Relaxed structures: amorphous Sn46Mg28Zn14In12 oxide

A learned potential made each cell by melting and quenching, and DFT then relaxed it at 0 K.

A cell of the glass, with its volume free (In4Mg11O59Sn18Zn6), relaxed in r2SCAN+rVV10:
98
Lattice="10.6643 0 0 0 10.6643 0 0 0 10.6643" pbc="T T T"
O 2.641 1.049 0.102
Mg 6.835 5.23 0.196
O 8.866 5.222 0.274
O 0.482 10.05 0.36
O 5.502 1.395 0.467
O 0.863 6.419 0.538
O 4.171 9.446 0.569
Zn 4.612 3.172 0.779
O 7.054 9.677 0.789
O 6.555 7.023 1.013
Sn 1.622 2.631 1.09
O 3.797 5.963 1.135
Mg 7.393 2.04 1.362
O 9.411 7.861 1.426
Sn 2.173 10.185 1.422
O 9.09 1.051 1.671
O 6.9 3.897 1.713
Zn 4.127 7.713 1.878
Sn 5.486 10.526 1.888
O 0.378 3.833 1.983
O 2.294 8.425 2.24
Sn 7.603 8.277 2.289
O 3.29 2.99 2.395
Mg 0.722 7.227 2.377
O 1.301 1.084 2.52
In 8.362 4.927 2.615
Zn 3.751 4.93 2.783
O 3.744 0.166 2.885
O 5.602 8.748 2.926
O 6.651 1.029 2.951
O 10.004 6.011 3.318
Zn 9.539 0.325 3.379
O 2.036 5.696 3.47
O 7.531 6.753 3.663
O 8.671 9.169 3.746
Sn 2.7 1.66 3.947
Sn 0.476 4.396 3.875
O 9.271 3.542 4.14
O 5.127 5.103 4.06
O 0.622 7.944 4.35
Zn 4.043 9.499 4.515
Mg 6.021 1.422 4.677
Sn 9.291 7.434 4.709
O 3.969 7.633 4.768
O 1.527 3.02 4.889
Mg 5.815 6.871 4.863
O 10.338 0.372 5.093
O 4.253 2.269 5.111
Sn 2.312 6.664 5.225
Zn 0.975 9.641 5.18
O 2.58 0.068 5.251
O 6.824 2.916 5.582
Sn 5.023 4.088 5.749
O 5.288 10.545 5.683
O 0.622 5.378 5.835
O 8.527 5.702 5.817
Sn 8.562 3.748 6.011
O 3.173 5.038 6.293
O 6.811 8.097 6.323
O 5.913 5.744 6.598
O 9.478 7.894 6.641
Mg 3.692 0.991 6.739
O 1.738 7.872 6.692
Mg 9.862 1.04 6.825
Sn 1.571 3.831 6.908
O 10.159 3.014 7.066
Sn 6.495 9.909 7.094
O 8.258 10.652 7.284
Mg 0.219 6.634 7.446
Sn 7.672 6.593 7.424
O 2.261 2.133 7.545
O 4.89 3.51 7.653
O 7.85 3.903 7.962
O 5.593 1.003 8.092
Mg 9.602 9.24 8.07
Mg 4.907 5.424 8.35
O 2.93 10.364 8.327
O 9.333 5.963 8.504
In 2.424 8.402 8.538
O 10.443 0.293 8.585
O 1.099 4.932 8.629
Sn 6.443 2.706 8.72
O 5.498 9.175 8.732
Mg 1.563 1.074 8.996
O 0.393 7.995 8.968
O 6.499 6.426 9.097
O 3.474 6.678 9.057
In 9.63 3.93 9.3
O 8.395 8.354 9.344
In 4.434 0.222 9.689
O 8.127 2.08 9.955
O 5.625 4.007 10.001
Sn 6.545 8.209 10.08
O 0.27 2.379 10.186
Sn 2.39 5.583 10.319
Sn 9.79 7.03 10.311
Sn 9.723 0.721 10.491
O 2.837 3.681 10.528

A cell of the glass, with its volume free (In6Mg11O61Sn18Zn5), relaxed in r2SCAN+rVV10:
101
Lattice="10.7268 0 0 0 10.7268 0 0 0 10.7268" pbc="T T T"
Sn 5.515 2.629 0.043
Mg 10.724 3.615 0.124
O 5.929 4.561 0.087
In 8.011 5.175 0.12
Sn 0.418 7.03 0.213
O 5.101 7.147 0.396
O 2.327 7.852 0.359
Mg 2.606 1.889 0.543
O 6.154 9.606 0.659
Sn 3.447 6.005 0.93
O 8.763 3.321 1.03
O 6.839 1.474 1.079
O 1.356 5.408 1.063
O 3.648 9.893 1.318
Sn 6.852 7.894 1.487
O 9.352 0.793 1.593
O 4.346 1.925 1.553
O 1.181 2.861 1.587
Mg 9.909 9.547 1.731
O 1.041 10.351 1.845
O 7.413 6.04 2.032
O 3.598 4.378 2.17
O 0.237 7.772 2.214
Sn 2.195 8.726 2.277
In 5.294 0.04 2.368
O 8.413 8.689 2.562
Sn 8.005 2.083 2.668
O 3.163 6.955 2.662
In 0.417 1.438 2.9
Sn 1.728 4.497 2.859
O 5.866 8.676 3.235
Mg 4.596 3.03 3.343
O 6.61 3.373 3.336
O 7.062 0.463 3.635
Zn 9.982 6.737 3.588
O 9.274 4.916 3.72
Sn 7.341 5.227 3.877
Mg 4.379 7.624 4.011
O 3.003 9.106 4.029
O 4.406 1.079 4.149
O 9.45 2.182 4.06
O 1.306 3.118 4.22
O 0.941 5.757 4.227
O 5.574 6.063 4.183
Sn 7.581 9.135 4.366
O 0.775 0.496 4.72
O 8.193 7.151 4.944
In 2.744 0.128 5.024
O 3.966 3.89 5.04
Mg 10.352 4.08 5.124
O 9.235 9.883 5.183
Zn 6.092 0.997 5.371
Zn 1.939 6.567 5.633
Sn 9.685 1.051 5.802
Zn 2.326 3.281 5.867
O 3.841 7.081 5.91
O 7.065 4.684 5.957
Sn 4.971 5.338 5.955
O 6.449 9.737 5.95
O 1.062 8.079 6.416
O 7.861 1.565 6.535
O 10.628 2.718 6.576
O 9.809 5.321 6.746
Mg 10.141 9.002 6.688
O 3.419 9.987 6.794
O 2.009 4.973 6.962
Sn 8.062 6.314 6.979
In 5.109 8.646 7.015
O 5.377 1.595 7.102
O 6.1 6.834 7.259
O 10.607 0.113 7.444
O 2.431 1.968 7.371
Mg 6.78 3.214 7.485
O 8.868 7.961 7.724
O 4.908 4.415 7.764
Mg 6.964 0.5 8.026
In 2.261 8.384 8.009
Sn 3.884 0.765 8.149
Sn 0.403 5.269 8.198
Sn 0.513 1.856 8.321
Mg 3.1 3.865 8.524
O 7.412 5.184 8.694
O 4.201 7.718 8.76
O 5.361 10.161 8.772
O 1.057 6.962 8.985
O 1.206 3.726 9.177
Sn 5.444 5.872 9.158
O 6.844 2.224 9.292
O 9.669 2.575 9.379
O 2.776 9.971 9.361
O 8.277 10.589 9.358
Mg 8.657 8.723 9.479
O 3.859 2.217 9.652
O 3.587 5.263 9.837
O 1.183 1.234 10.095
O 10.017 5.475 10.155
Sn 4.452 9.069 10.356
Sn 8.459 1.468 10.469
O 7.754 7.34 10.498
Zn 1.082 10.138 10.464
O 10.328 8.865 10.559

A cell of the glass, with its volume free (In4Mg11O59Sn18Zn6), relaxed in r2SCAN+rVV10:
98
Lattice="10.6144 0 0 0 10.6144 0 0 0 10.6144" pbc="T T T"
O 5.574 1.882 0.14
O 10.591 2.819 0.104
Sn 1.622 9.405 0.339
Sn 3.391 5.037 0.593
O 8.328 6.98 0.612
O 0.616 7.639 0.611
O 7.808 9.839 0.679
O 0.031 10.549 0.834
In 3.435 1.978 0.972
Zn 6.087 3.525 0.992
Zn 0.167 4.525 0.998
Sn 5.907 0.124 1.118
O 3.434 6.82 1.394
Mg 0.109 1.662 1.706
Mg 8.118 5.315 1.826
O 5.746 8.85 1.833
O 4.102 0.336 1.935
O 4.2 3.7 1.939
O 1.83 4.749 1.915
Sn 7.583 8.223 1.933
O 2.377 9.001 2.152
In 1.457 6.848 2.341
O 1.852 1.788 2.523
O 9.946 5.438 2.479
O 7.142 3.786 2.569
Mg 4.171 8.126 2.62
O 6.589 0.787 2.953
O 9.363 1.369 3.023
O 7.033 6.577 2.962
Mg 2.603 3.458 3.348
In 2.657 0.055 3.535
Sn 7.67 2.278 3.738
O 8.164 8.999 3.692
O 0.59 9.377 3.926
Zn 5.611 5.414 3.951
O 4.244 6.94 4.248
Zn 10.117 4.902 4.346
O 4.389 9.671 4.313
Sn 9.602 10.421 4.269
O 1.474 6.661 4.386
Mg 6.404 10.047 4.454
O 4.161 4.126 4.583
Mg 7.594 7.238 4.818
O 1.231 3.996 4.923
O 8.75 3.539 4.963
O 2.9 1.674 5.073
O 7.943 0.558 5.248
O 9.47 6.745 5.209
O 6.263 2.548 5.352
In 2.87 5.503 5.471
O 6.79 5.606 5.513
Sn 0.513 7.965 5.561
O 10.483 1.296 5.694
Sn 4.093 8.341 5.776
Sn 4.404 2.631 6.007
O 6.446 8.5 5.967
O 2.121 9.007 6.189
Sn 1.341 2.484 6.321
O 9.867 9.474 6.332
Sn 7.365 3.958 6.407
O 3.652 6.752 6.907
Sn 8.995 0.717 6.99
O 2.965 3.752 7.014
Zn 9.21 6.442 7.091
O 4.626 9.558 7.325
O 0.494 6.813 7.386
O 2.081 0.999 7.688
O 8.01 2.375 7.654
Mg 0.968 9.82 7.745
O 5.858 4.3 7.805
O 4.808 1.777 7.867
O 8.467 4.856 7.887
O 0.395 3.385 7.979
Sn 6.439 8.812 8.033
O 7.713 10.357 8.289
Mg 1.18 5.219 8.385
O 8.058 7.314 8.517
Sn 3.711 0.151 8.647
O 10.293 0.827 8.555
Mg 4.087 3.979 8.691
Zn 3.508 7.331 8.783
Mg 6.526 1.483 8.986
O 5.525 7.303 8.983
Sn 6.707 5.638 9.127
O 2.503 8.991 9.124
O 10.235 9.031 9.242
Mg 1.306 2.074 9.325
Sn 9.184 3.389 9.274
O 2.806 5.657 9.344
O 5.447 10.199 9.656
O 10.379 5.332 9.793
Sn 9.765 7.223 9.866
Sn 9.178 -0.001 10.056
O 2.836 3.24 10.052
O 8.207 1.749 10.155
O 2.434 0.6 10.266
O 5.232 4.842 10.316
O 7.815 4.472 10.432

A cell of the glass, with its volume free (In4Mg11O58Sn18Zn5), relaxed in r2SCAN+rVV10:
96
Lattice="10.6382 0 0 0 10.6382 0 0 0 10.6382" pbc="T T T"
Mg 3.3 10.133 0.023
O 5.174 4.319 0.1
O 2.376 3.875 0.17
O 6.009 6.758 0.208
O 6.154 1.555 0.279
Sn 9.545 5.212 0.269
Mg 0.872 2.58 0.477
O 7.888 4.108 0.541
O 1.601 9.305 0.599
Sn 4.429 2.641 0.728
O 8.634 0.705 0.771
O 3.433 6.734 0.779
Sn 10.47 10.375 0.751
O 8.956 6.799 1.218
Sn 1.959 5.52 1.409
Sn 6.88 0.166 1.528
O 4.508 9.727 1.538
O 0.117 4.253 1.622
O 6.953 8.856 1.608
O 0.639 1.241 1.83
Mg 6.378 4.739 1.772
Sn 5.027 7.656 1.777
O 3.348 1.646 2.139
Zn 1.849 8.645 2.517
O 1.043 6.876 2.599
O 10.377 9.519 2.649
O 5.153 3.415 2.69
Zn 9.796 7.622 2.766
O 6.041 6.352 2.979
O 6.212 0.952 3.143
O 2.75 4.783 3.061
Sn 4.202 0.133 3.273
O 3.624 7.766 3.284
In 9.997 3.671 3.528
O 7.899 4.148 3.456
Sn 0.548 0.645 3.731
Sn 3.411 3.08 3.842
O 2.314 10.115 3.895
O 9.466 1.705 3.961
Mg 6.542 2.737 4.126
O 1.452 2.434 4.211
O 8.871 6.873 4.248
Mg 2.105 6.213 4.28
O 5.4 9.551 4.413
Sn 7.233 5.743 4.522
O 4.291 1.482 4.791
O 0.442 4.976 4.766
Sn 4.606 7.866 5.054
O 1.255 7.762 5.298
O 5.93 4.394 5.37
Mg 5.713 0.398 5.643
O 3.667 6.24 5.56
O 0.199 10.581 5.65
O 7.17 1.649 5.724
O 6.413 7.257 5.75
Mg 9.05 1.211 5.814
O 3.162 3.681 5.792
In 10.25 6.596 5.819
Zn 1.219 3.571 5.931
Sn 1.826 9.42 6.23
O 8.322 5.374 6.447
O 3.781 8.936 6.544
O 10.089 2.775 6.684
Sn 4.484 4.869 6.763
O 9.031 7.91 6.961
O 2.274 0.502 7.265
Zn 6.589 2.213 7.425
O 0.309 5.341 7.515
Sn 7.355 6.911 7.515
O 5.266 0.532 7.592
O 9.118 0.461 7.726
Sn 9.266 4.226 7.838
In 0.458 1.356 7.929
O 4.958 3.231 7.919
Sn 3.652 1.74 8.005
O 1.936 2.939 8.062
O 5.778 5.844 8.144
O 0.909 8.875 8.053
Mg 4.986 9.292 8.16
Sn 9.587 9.288 8.203
O 3.232 5.619 8.335
O 7.739 3.162 8.63
O 6.927 8.566 8.61
Sn 1.623 4.717 8.975
O 8.408 5.874 9.125
O 3.767 8.588 9.47
O 10.354 3.787 9.615
Mg 6.652 4.661 9.558
Mg 4.407 6.526 9.664
Zn 1.83 8.035 9.69
O 0.379 1.03 9.923
O 3.553 1.34 9.978
O 9.489 8.983 10.142
O 0.912 6.195 10.28
Mg 7.975 2.283 10.412
In 7.718 7.877 10.57

A cell of the glass, with its volume free (In6Mg11O61Sn18Zn5), relaxed in r2SCAN+rVV10:
101
Lattice="10.6301 0 0 0 10.6301 0 0 0 10.6301" pbc="T T T"
O 7.095 8.785 0.089
O 6.705 0.835 0.303
O 9.118 6.466 0.299
Mg 5.979 4.685 0.544
Mg 3.65 7.145 0.51
Sn 8.476 10.466 0.471
O 1.295 9.611 0.576
O 4.097 0.61 0.891
O 7.764 3.77 0.918
O 0.163 4.081 1.133
O 9.594 8.91 1.142
Sn 5.498 9.849 1.411
O 1.017 6.981 1.466
Sn 7.948 7.521 1.539
O 5.001 3.21 1.589
O 9.386 1.109 1.712
Mg 6.652 2.194 1.871
Sn 1.595 5.177 2.034
O 6.32 6.388 2.008
Mg 9.416 3.091 2.19
O 3.531 5.919 2.155
In 0.432 10.47 2.343
Mg 3.748 1.613 2.481
O 7.24 9.322 2.484
O 2.359 3.447 2.647
O 4.34 8.669 2.582
O 5.525 0.725 2.858
Mg 4.147 4.168 2.991
O 2.079 0.841 3.11
O 8.768 4.646 3.246
Zn 0.131 7.536 3.16
O 8.861 7.422 3.352
Sn 4.976 6.978 3.516
O 0.684 5.716 3.808
O 1.221 8.995 3.771
O 7.214 2.437 3.893
Zn 7.01 4.538 3.921
O 9.588 10.359 4.034
O 10.414 2.762 4.067
Zn 3.156 9.352 4.204
O 4.035 2.517 4.349
O 5.213 5.08 4.315
Sn 1.788 2.409 4.37
Sn 8.017 8.957 4.394
Sn 5.627 1.245 4.795
O 3.508 7.398 4.78
O 6.271 7.907 4.938
In 8.819 1.44 4.962
Sn 9.723 4.637 4.957
O 7.114 10.559 5.354
O 2.146 4.094 5.462
In 1.913 6.291 5.456
O 4.256 10.511 5.525
In 0.353 9.702 5.65
O 7.784 5.215 5.731
O 1.531 0.951 5.766
Mg 4.28 3.861 5.911
O 9.193 8.434 5.963
O 9.087 3.043 6.389
O 1.492 8.144 6.407
O 5.848 2.454 6.451
O 10.624 5.565 6.454
Zn 6.394 6.655 6.493
Mg 5.565 9.382 6.484
O 9.583 0.349 6.744
Sn 7.239 3.844 7.171
O 5.504 5.021 7.162
In 2.741 1.252 7.399
Mg 1.36 4.349 7.422
O 2.752 5.913 7.546
O 3.301 3.326 7.61
O 4.636 8.096 7.621
Zn 9.265 6.493 7.69
In 8.528 9.297 7.834
O 7.366 7.557 7.889
Sn 2.707 7.977 7.942
O 0.939 2.405 8.071
O 6.511 10.17 8.133
Sn 9.665 1.728 8.173
O 7.712 2.251 8.371
O 2.204 9.97 8.357
O 8.163 5.001 8.539
Sn 4.155 4.817 8.723
O 10.105 7.993 8.671
Sn 6.077 1.324 8.921
O 4.128 1.003 8.968
O 0.283 4.889 9.186
Mg 5.876 8.067 9.196
O 9.263 0.021 9.31
O 5.482 3.313 9.522
O 2.188 7.467 9.79
O 9.759 2.607 9.986
O 5.033 6.124 10.004
Sn 1.098 3.227 10.061
Sn 9.117 4.569 10.238
Sn 2.856 10.369 10.228
O 2.863 4.253 10.316
Sn 0.293 7.888 10.459
O 4.406 8.915 10.479
O 2.071 1.639 10.619
Mg 3.946 2.52 10.599

A cell of the glass, with its volume free (In4Mg11O59Sn18Zn6), relaxed in r2SCAN+rVV10:
98
Lattice="10.6626 0 0 0 10.6626 0 0 0 10.6626" pbc="T T T"
Mg 8.388 6.618 0.175
O 2.244 9.224 0.151
Sn 9.109 10.048 0.159
In 7.504 2.636 0.324
O 1.367 6.56 0.33
O 9.711 8.222 0.364
O 2.775 1.633 0.473
O 7.057 4.752 0.465
O 4.677 7.107 0.529
O 0.139 0.434 0.687
Sn 0.662 2.318 1.033
O 9.802 5.453 0.962
O 7.764 0.48 1.109
O 1.496 4.125 1.13
O 4.975 9.75 1.059
O 7.121 8.08 1.225
Zn 4.081 3.114 1.267
Zn 0.688 8.571 1.407
Sn 3.106 10.555 1.429
O 5.891 2.288 1.609
O 9.323 2.692 1.559
Mg 6.075 0.345 2.268
Sn 0.9 5.674 2.318
Sn 5.49 7.846 2.341
Mg 8.864 4.439 2.371
Zn 8.864 1.12 2.705
O 1.949 9.653 2.759
O 1.373 1.856 2.9
O 4.037 0.871 2.973
O 0.177 7.488 2.959
O 9.756 9.958 3.035
O 3.987 3.705 3.104
O 2.529 6.412 3.142
O 10.389 4.631 3.502
O 5.329 6.365 3.568
In 5.94 2.993 3.698
O 7.454 4.377 3.675
O 5.678 9.369 3.655
O 7.142 1.183 3.827
Sn 0.698 0.174 3.938
Sn 2.918 2.426 4.238
O 7.831 7.433 4.218
Mg 3.712 5.391 4.261
Sn 9.675 8.251 4.37
O 9.844 1.656 4.492
Mg 1.737 7.512 4.589
Zn 4.323 10.543 4.616
Sn 6.8 5.828 4.895
Mg 0.051 3.496 4.982
O 2.035 4.003 5.091
O 2.08 0.911 5.23
Mg 6.786 8.902 5.24
O 0.822 9.252 5.229
O 4.703 1.948 5.27
O 5.283 4.563 5.45
O 0.014 6.788 5.481
O 8.7 9.599 5.492
Sn 8.147 1.071 5.554
O 3.064 6.649 5.835
O 5.964 7.423 6.333
O 3.977 9.682 6.263
O 7.215 2.692 6.393
O 8.048 5.492 6.5
Zn 2.025 10.201 6.689
O 6.835 10.428 6.672
O 10.085 3.916 6.831
Mg 2.346 5.061 6.825
Sn 5.204 3.144 6.959
O 9.352 0.921 7.099
Sn 4.059 7.8 7.136
Sn 10.036 6.086 7.177
O 3.358 3.636 7.502
O 8.899 7.78 7.622
Mg 5.174 10.617 7.633
Mg 7.2 6.771 7.697
Sn 8.661 9.75 7.652
Sn 8.271 3.76 7.794
O 2.261 8.46 8.057
O 1.748 0.841 8.218
O 1.105 5.745 8.245
O 6.329 4.377 8.278
O 4.938 1.681 8.36
Mg 10.488 1.59 8.523
O 4.141 6.326 8.603
O 4.846 9.035 8.716
O 9.203 5.351 8.968
O 10.109 10.202 9.026
In 3.014 2.364 9.08
O 8.584 2.416 9.237
Zn 1.367 9.877 9.226
O 7.546 9.75 9.421
O 6.802 6.903 9.525
O 0.712 3 9.662
Sn 5.489 5.332 9.946
In 2.864 7.39 9.901
Sn 0.379 5.013 10.037
Sn 6.031 8.648 10.23
O 4.056 4.005 10.278
